Relaxed structures from a DFT study of the etch step *TiF2 + *F → TiF3(g) (the Ti is an adatom, and takes F from the terrace) on Ti(0001) with 0.8 F per nm² on its terrace

They can include metastable forms and reference structures, such as a clean host or a free molecule. Learned potentials proposed many of the starting structures, and made any amorphous part.

A slab (3 F and 65 Ti atoms, net moment 5.7 μB), relaxed in r2SCAN+rVV10 with the first 32 atoms held:
68
Lattice="11.7103 0 0 -5.8552 10.1414 0 0 0 22.5" pbc="T T F"
Ti 0 1.69 6
Ti 2.928 1.69 6
Ti 5.855 1.69 6
Ti 8.783 1.69 6
Ti -1.464 4.226 6
Ti 1.464 4.226 6
Ti 4.391 4.226 6
Ti 7.319 4.226 6
Ti -2.928 6.761 6
Ti 0 6.761 6
Ti 2.928 6.761 6
Ti 5.855 6.761 6
Ti -4.391 9.296 6
Ti -1.464 9.296 6
Ti 1.464 9.296 6
Ti 4.391 9.296 6
Ti 1.464 0.845 8.313
Ti 4.391 0.845 8.313
Ti 7.319 0.845 8.313
Ti 10.246 0.845 8.313
Ti 0 3.381 8.313
Ti 2.928 3.381 8.313
Ti 5.855 3.381 8.313
Ti 8.783 3.381 8.313
Ti -1.464 5.916 8.313
Ti 1.464 5.916 8.313
Ti 4.391 5.916 8.313
Ti 7.319 5.916 8.313
Ti -2.928 8.451 8.313
Ti 0 8.451 8.313
Ti 2.928 8.451 8.313
Ti 5.855 8.451 8.313
Ti 4.435 4.032 10.585
Ti 6.032 6.831 10.563
Ti 2.743 6.872 10.63
Ti -1.451 4.216 10.742
Ti -1.488 9.291 10.742
Ti 0.027 1.689 10.762
Ti 2.857 1.705 10.758
Ti 5.934 1.719 10.837
Ti 8.772 1.688 10.772
Ti 1.575 4.318 10.796
Ti -2.915 6.709 10.802
Ti 0 6.694 10.819
Ti 4.36 9.16 10.758
Ti -4.433 9.35 10.791
Ti 1.507 9.362 10.805
Ti 7.249 4.28 10.863
Ti 4.388 5.907 12.305
Ti 10.28 0.755 12.886
Ti 4.358 0.877 12.9
Ti 0.061 3.417 12.925
Ti -0.012 8.478 12.899
Ti 1.463 0.862 13.012
Ti 8.811 3.37 12.959
Ti 3.032 3.476 12.981
Ti -1.482 5.869 12.985
Ti 5.777 8.332 12.959
Ti -2.973 8.433 12.952
Ti 7.359 0.862 13.055
Ti 7.174 5.951 13.131
Ti 5.838 3.491 13.209
Ti 1.58 5.947 13.186
Ti 2.922 8.342 13.15
F 7.391 2.552 14.253
Ti 4.419 5.918 14.59
F 6.2 4.96 14.807
F 2.658 6.919 14.804

A slab (3 F and 65 Ti atoms, net moment 5.6 μB), relaxed in r2SCAN+rVV10 with the first 32 atoms held:
68
Lattice="11.7103 0 0 -5.8552 10.1414 0 0 0 22.5" pbc="T T F"
Ti 0 1.69 6
Ti 2.928 1.69 6
Ti 5.855 1.69 6
Ti 8.783 1.69 6
Ti -1.464 4.226 6
Ti 1.464 4.226 6
Ti 4.391 4.226 6
Ti 7.319 4.226 6
Ti -2.928 6.761 6
Ti 0 6.761 6
Ti 2.928 6.761 6
Ti 5.855 6.761 6
Ti -4.391 9.296 6
Ti -1.464 9.296 6
Ti 1.464 9.296 6
Ti 4.391 9.296 6
Ti 1.464 0.845 8.313
Ti 4.391 0.845 8.313
Ti 7.319 0.845 8.313
Ti 10.246 0.845 8.313
Ti 0 3.381 8.313
Ti 2.928 3.381 8.313
Ti 5.855 3.381 8.313
Ti 8.783 3.381 8.313
Ti -1.464 5.916 8.313
Ti 1.464 5.916 8.313
Ti 4.391 5.916 8.313
Ti 7.319 5.916 8.313
Ti -2.928 8.451 8.313
Ti 0 8.451 8.313
Ti 2.928 8.451 8.313
Ti 5.855 8.451 8.313
Ti 4.407 4.032 10.592
Ti 6.04 6.82 10.579
Ti 2.746 6.87 10.616
Ti 8.784 1.675 10.718
Ti -1.442 4.217 10.732
Ti -1.483 9.288 10.742
Ti 0.028 1.687 10.806
Ti 2.848 1.723 10.797
Ti 5.927 1.713 10.781
Ti 1.571 4.32 10.808
Ti -2.932 6.693 10.824
Ti -0.017 6.698 10.793
Ti 4.374 9.15 10.756
Ti 1.521 9.341 10.816
Ti -4.418 9.363 10.787
Ti 7.232 4.266 10.86
Ti 4.386 5.918 12.314
Ti 10.212 0.739 12.884
Ti 4.409 0.874 12.888
Ti 8.836 3.352 12.893
Ti -0.023 8.466 12.9
Ti 7.344 0.897 12.989
Ti 0.063 3.431 12.955
Ti -1.468 5.87 12.986
Ti 5.817 8.337 12.952
Ti -2.973 8.433 12.955
Ti 1.47 0.853 13.06
Ti 2.975 3.479 13.051
Ti 1.587 6.013 13.144
Ti 5.761 3.491 13.156
Ti 7.187 5.899 13.183
Ti 2.96 8.35 13.16
F 1.476 2.565 14.219
Ti 4.4 5.914 14.596
F 6.157 4.91 14.815
F 2.66 6.953 14.808

A slab (3 F and 65 Ti atoms, net moment 6.1 μB), relaxed in r2SCAN+rVV10 with the first 32 atoms held:
68
Lattice="11.7103 0 0 -5.8552 10.1414 0 0 0 22.5" pbc="T T F"
Ti 0 1.69 6
Ti 2.928 1.69 6
Ti 5.855 1.69 6
Ti 8.783 1.69 6
Ti -1.464 4.226 6
Ti 1.464 4.226 6
Ti 4.391 4.226 6
Ti 7.319 4.226 6
Ti -2.928 6.761 6
Ti 0 6.761 6
Ti 2.928 6.761 6
Ti 5.855 6.761 6
Ti -4.391 9.296 6
Ti -1.464 9.296 6
Ti 1.464 9.296 6
Ti 4.391 9.296 6
Ti 1.464 0.845 8.313
Ti 4.391 0.845 8.313
Ti 7.319 0.845 8.313
Ti 10.246 0.845 8.313
Ti 0 3.381 8.313
Ti 2.928 3.381 8.313
Ti 5.855 3.381 8.313
Ti 8.783 3.381 8.313
Ti -1.464 5.916 8.313
Ti 1.464 5.916 8.313
Ti 4.391 5.916 8.313
Ti 7.319 5.916 8.313
Ti -2.928 8.451 8.313
Ti 0 8.451 8.313
Ti 2.928 8.451 8.313
Ti 5.855 8.451 8.313
Ti 4.453 4.06 10.591
Ti 6.003 6.832 10.623
Ti 2.761 6.854 10.616
Ti 2.868 1.68 10.734
Ti -1.451 4.2 10.726
Ti 4.394 9.186 10.728
Ti 0.046 1.711 10.753
Ti 8.754 1.665 10.78
Ti 5.922 1.754 10.825
Ti 1.57 4.333 10.817
Ti -2.921 6.709 10.801
Ti -1.48 9.249 10.757
Ti -4.434 9.344 10.823
Ti 1.437 9.387 10.764
Ti 7.268 4.292 10.857
Ti 0.048 6.701 10.852
Ti 4.301 5.921 12.407
Ti 4.372 0.847 12.874
Ti 10.307 0.78 12.861
Ti 0.057 3.435 12.923
Ti 3.067 3.423 12.914
Ti 8.819 3.369 12.949
Ti 2.893 8.42 12.921
Ti 1.471 0.881 13.022
Ti -1.467 5.868 12.961
Ti -2.966 8.425 12.969
Ti 5.769 8.365 13.015
Ti 0.021 8.45 12.956
Ti 7.312 0.869 13.053
Ti 7.161 5.961 13.145
Ti 5.842 3.489 13.186
Ti 1.65 5.915 13.417
F 7.402 2.551 14.239
Ti 4.372 5.702 14.724
F 6.232 4.915 14.808
F 2.484 5.897 15.253

A slab (3 F and 65 Ti atoms, net moment 6.2 μB), relaxed in r2SCAN+rVV10 with the first 32 atoms held:
68
Lattice="11.7103 0 0 -5.8552 10.1414 0 0 0 22.5" pbc="T T F"
Ti 0 1.69 6
Ti 2.928 1.69 6
Ti 5.855 1.69 6
Ti 8.783 1.69 6
Ti -1.464 4.226 6
Ti 1.464 4.226 6
Ti 4.391 4.226 6
Ti 7.319 4.226 6
Ti -2.928 6.761 6
Ti 0 6.761 6
Ti 2.928 6.761 6
Ti 5.855 6.761 6
Ti -4.391 9.296 6
Ti -1.464 9.296 6
Ti 1.464 9.296 6
Ti 4.391 9.296 6
Ti 1.464 0.845 8.313
Ti 4.391 0.845 8.313
Ti 7.319 0.845 8.313
Ti 10.246 0.845 8.313
Ti 0 3.381 8.313
Ti 2.928 3.381 8.313
Ti 5.855 3.381 8.313
Ti 8.783 3.381 8.313
Ti -1.464 5.916 8.313
Ti 1.464 5.916 8.313
Ti 4.391 5.916 8.313
Ti 7.319 5.916 8.313
Ti -2.928 8.451 8.313
Ti 0 8.451 8.313
Ti 2.928 8.451 8.313
Ti 5.855 8.451 8.313
Ti 4.454 4.062 10.592
Ti 6.002 6.832 10.624
Ti 2.76 6.853 10.617
Ti 2.868 1.68 10.733
Ti -1.451 4.199 10.727
Ti 4.394 9.186 10.728
Ti 0.047 1.713 10.753
Ti 8.754 1.664 10.781
Ti 5.922 1.755 10.825
Ti 1.567 4.332 10.816
Ti -2.923 6.71 10.8
Ti -1.479 9.249 10.757
Ti -4.432 9.345 10.822
Ti 1.436 9.387 10.763
Ti 7.269 4.293 10.857
Ti 0.047 6.701 10.851
Ti 4.299 5.924 12.408
Ti 4.372 0.846 12.874
Ti 10.308 0.781 12.861
Ti 0.058 3.434 12.925
Ti 3.066 3.424 12.913
Ti 8.819 3.368 12.95
Ti 2.893 8.423 12.92
Ti 1.472 0.881 13.02
Ti -1.467 5.868 12.959
Ti -2.966 8.425 12.971
Ti 0.022 8.449 12.957
Ti 5.771 8.367 13.013
Ti 7.311 0.87 13.053
Ti 7.162 5.96 13.146
Ti 5.84 3.489 13.186
Ti 1.65 5.916 13.417
F 7.4 2.552 14.24
Ti 4.371 5.7 14.726
F 6.232 4.916 14.807
F 2.48 5.881 15.252

A slab (64 Ti atoms, net moment 4.1 μB), relaxed in r2SCAN+rVV10 with the first 32 atoms held:
64
Lattice="11.7103 0 0 -5.8552 10.1414 0 0 0 22.5" pbc="T T F"
Ti 0 1.69 6
Ti 2.928 1.69 6
Ti 5.855 1.69 6
Ti 8.783 1.69 6
Ti -1.464 4.226 6
Ti 1.464 4.226 6
Ti 4.391 4.226 6
Ti 7.319 4.226 6
Ti -2.928 6.761 6
Ti 0 6.761 6
Ti 2.928 6.761 6
Ti 5.855 6.761 6
Ti -4.391 9.296 6
Ti -1.464 9.296 6
Ti 1.464 9.296 6
Ti 4.391 9.296 6
Ti 1.464 0.845 8.313
Ti 4.391 0.845 8.313
Ti 7.319 0.845 8.313
Ti 10.246 0.845 8.313
Ti 0 3.381 8.313
Ti 2.928 3.381 8.313
Ti 5.855 3.381 8.313
Ti 8.783 3.381 8.313
Ti -1.464 5.916 8.313
Ti 1.464 5.916 8.313
Ti 4.391 5.916 8.313
Ti 7.319 5.916 8.313
Ti -2.928 8.451 8.313
Ti 0 8.451 8.313
Ti 2.928 8.451 8.313
Ti 5.855 8.451 8.313
Ti 4.398 4.175 10.735
Ti 2.887 6.793 10.734
Ti 5.874 6.771 10.742
Ti 0.013 1.693 10.764
Ti 2.915 1.692 10.776
Ti 5.874 1.695 10.772
Ti 8.784 1.691 10.764
Ti -1.455 4.236 10.764
Ti 1.503 4.248 10.766
Ti 7.303 4.237 10.761
Ti -0.006 6.749 10.775
Ti -2.93 6.752 10.783
Ti -4.399 9.3 10.782
Ti -1.462 9.298 10.784
Ti 1.479 9.31 10.773
Ti 4.392 9.276 10.761
Ti 4.334 5.883 12.835
Ti 10.257 0.833 12.945
Ti 0.021 3.393 12.945
Ti 8.778 3.396 12.945
Ti 1.474 0.834 12.981
Ti 7.315 0.842 12.977
Ti 4.399 0.874 12.961
Ti 2.918 3.381 12.987
Ti 5.868 3.396 12.979
Ti -1.469 5.93 12.982
Ti 1.459 5.907 12.985
Ti 7.297 5.907 12.968
Ti -2.932 8.449 12.978
Ti 0.03 8.444 12.96
Ti 5.837 8.438 12.968
Ti 2.948 8.454 12.981

A molecule (3 F and 1 Ti atoms, net moment 1 μB), relaxed in r2SCAN+rVV10:
4
pbc="F F F"
Ti 0 0 -0.001
F -1.688 0.532 0.039
F 1.288 1.103 0.512
F 0.4 -1.635 -0.55

A slab (3 F and 65 Ti atoms, net moment 5.1 μB), relaxed in r2SCAN+rVV10 with the first 32 atoms held:
68
Lattice="11.7103 0 0 -5.8552 10.1414 0 0 0 22.5" pbc="T T F"
Ti 0 1.69 6
Ti 2.928 1.69 6
Ti 5.855 1.69 6
Ti 8.783 1.69 6
Ti -1.464 4.226 6
Ti 1.464 4.226 6
Ti 4.391 4.226 6
Ti 7.319 4.226 6
Ti -2.928 6.761 6
Ti 0 6.761 6
Ti 2.928 6.761 6
Ti 5.855 6.761 6
Ti -4.391 9.296 6
Ti -1.464 9.296 6
Ti 1.464 9.296 6
Ti 4.391 9.296 6
Ti 1.464 0.845 8.313
Ti 4.391 0.845 8.313
Ti 7.319 0.845 8.313
Ti 10.246 0.845 8.313
Ti 0 3.381 8.313
Ti 2.928 3.381 8.313
Ti 5.855 3.381 8.313
Ti 8.783 3.381 8.313
Ti -1.464 5.916 8.313
Ti 1.464 5.916 8.313
Ti 4.391 5.916 8.313
Ti 7.319 5.916 8.313
Ti -2.928 8.451 8.313
Ti 0 8.451 8.313
Ti 2.928 8.451 8.313
Ti 5.855 8.451 8.313
Ti 4.381 4.007 10.636
Ti 2.761 6.868 10.576
Ti 6.006 6.884 10.572
Ti -0.006 1.681 10.706
Ti 8.781 1.709 10.745
Ti -1.506 4.253 10.749
Ti 2.843 1.726 10.81
Ti 5.908 1.719 10.824
Ti 1.59 4.283 10.83
Ti 7.184 4.262 10.77
Ti -2.882 6.731 10.776
Ti 0.003 6.682 10.783
Ti 4.386 9.18 10.844
Ti -4.444 9.327 10.829
Ti -1.468 9.283 10.765
Ti 1.517 9.34 10.802
Ti 4.426 5.942 12.287
Ti 4.377 0.84 12.912
Ti 10.244 0.86 12.899
Ti -0.016 3.371 12.863
Ti 8.699 3.421 12.931
Ti 7.246 5.934 12.935
Ti 0.045 8.42 12.934
Ti 1.413 0.883 12.979
Ti 7.369 0.857 12.994
Ti -1.42 5.901 12.996
Ti -2.957 8.435 12.967
Ti 1.634 5.932 13.094
Ti 2.996 8.299 13.135
Ti 3.029 3.469 13.245
Ti 5.792 3.509 13.171
Ti 5.789 8.336 13.186
Ti 4.193 5.948 14.596
F 2.356 4.887 14.734
F 4.54 3.814 14.778
F 4.456 7.94 14.823

A slab (3 F and 65 Ti atoms, net moment 5 μB), relaxed in r2SCAN+rVV10 with the first 32 atoms held:
68
Lattice="11.7103 0 0 -5.8552 10.1414 0 0 0 22.5" pbc="T T F"
Ti 0 1.69 6
Ti 2.928 1.69 6
Ti 5.855 1.69 6
Ti 8.783 1.69 6
Ti -1.464 4.226 6
Ti 1.464 4.226 6
Ti 4.391 4.226 6
Ti 7.319 4.226 6
Ti -2.928 6.761 6
Ti 0 6.761 6
Ti 2.928 6.761 6
Ti 5.855 6.761 6
Ti -4.391 9.296 6
Ti -1.464 9.296 6
Ti 1.464 9.296 6
Ti 4.391 9.296 6
Ti 1.464 0.845 8.313
Ti 4.391 0.845 8.313
Ti 7.319 0.845 8.313
Ti 10.246 0.845 8.313
Ti 0 3.381 8.313
Ti 2.928 3.381 8.313
Ti 5.855 3.381 8.313
Ti 8.783 3.381 8.313
Ti -1.464 5.916 8.313
Ti 1.464 5.916 8.313
Ti 4.391 5.916 8.313
Ti 7.319 5.916 8.313
Ti -2.928 8.451 8.313
Ti 0 8.451 8.313
Ti 2.928 8.451 8.313
Ti 5.855 8.451 8.313
Ti 4.421 4.031 10.57
Ti 2.742 6.875 10.636
Ti 6.032 6.851 10.575
Ti 0.041 1.711 10.748
Ti 8.776 1.697 10.707
Ti -1.45 4.218 10.744
Ti 2.877 1.667 10.777
Ti 5.908 1.719 10.826
Ti 1.562 4.32 10.769
Ti 7.219 4.287 10.844
Ti -2.916 6.694 10.802
Ti -0.005 6.696 10.822
Ti 4.378 9.155 10.832
Ti -4.46 9.332 10.782
Ti -1.473 9.307 10.764
Ti 1.536 9.346 10.81
Ti 4.402 5.877 12.285
Ti 10.248 0.864 12.865
Ti 0.077 3.434 12.929
Ti 2.981 3.44 12.937
Ti 8.795 3.373 12.899
Ti -2.974 8.429 12.934
Ti -0.001 8.461 12.911
Ti 1.43 0.817 12.995
Ti 4.391 0.881 12.966
Ti 7.373 0.871 12.978
Ti -1.481 5.866 12.994
Ti 7.154 5.932 13.137
Ti 5.789 8.3 13.094
Ti 5.788 3.495 13.186
Ti 1.606 5.912 13.173
Ti 2.959 8.323 13.247
Ti 4.523 6.078 14.597
F 4.525 8.199 14.735
F 6.115 4.853 14.822
F 2.5 6.845 14.779

A slab (3 F and 65 Ti atoms, net moment 5.1 μB), relaxed in r2SCAN+rVV10 with the first 32 atoms held:
68
Lattice="11.7103 0 0 -5.8552 10.1414 0 0 0 22.5" pbc="T T F"
Ti 0 1.69 6
Ti 2.928 1.69 6
Ti 5.855 1.69 6
Ti 8.783 1.69 6
Ti -1.464 4.226 6
Ti 1.464 4.226 6
Ti 4.391 4.226 6
Ti 7.319 4.226 6
Ti -2.928 6.761 6
Ti 0 6.761 6
Ti 2.928 6.761 6
Ti 5.855 6.761 6
Ti -4.391 9.296 6
Ti -1.464 9.296 6
Ti 1.464 9.296 6
Ti 4.391 9.296 6
Ti 1.464 0.845 8.313
Ti 4.391 0.845 8.313
Ti 7.319 0.845 8.313
Ti 10.246 0.845 8.313
Ti 0 3.381 8.313
Ti 2.928 3.381 8.313
Ti 5.855 3.381 8.313
Ti 8.783 3.381 8.313
Ti -1.464 5.916 8.313
Ti 1.464 5.916 8.313
Ti 4.391 5.916 8.313
Ti 7.319 5.916 8.313
Ti -2.928 8.451 8.313
Ti 0 8.451 8.313
Ti 2.928 8.451 8.313
Ti 5.855 8.451 8.313
Ti 4.381 4.025 10.563
Ti 2.738 6.849 10.621
Ti 6.052 6.865 10.609
Ti -0.006 1.676 10.731
Ti -1.482 4.217 10.733
Ti -1.479 9.318 10.743
Ti 2.875 1.734 10.813
Ti 5.922 1.669 10.78
Ti 8.774 1.693 10.779
Ti 7.227 4.306 10.789
Ti -2.91 6.698 10.815
Ti -0.007 6.673 10.812
Ti 4.4 9.147 10.785
Ti -4.451 9.347 10.796
Ti 1.535 9.334 10.794
Ti 1.569 4.292 10.865
Ti 4.427 5.874 12.279
Ti 10.254 0.753 12.923
Ti 4.388 0.895 12.947
Ti -0.033 3.361 12.894
Ti 8.723 3.417 12.944
Ti -2.937 8.452 12.907
Ti -0.013 8.459 12.88
Ti 7.346 0.834 13.015
Ti 1.444 0.879 12.985
Ti 5.784 3.443 12.954
Ti -1.452 5.856 12.99
Ti 2.992 8.341 13.096
Ti 5.826 8.319 13.132
Ti 3.014 3.525 13.181
Ti 1.576 5.937 13.244
Ti 7.197 5.936 13.172
Ti 4.31 6.06 14.584
F 2.514 7.167 14.735
F 2.589 4.731 14.782
F 6.138 6.894 14.799
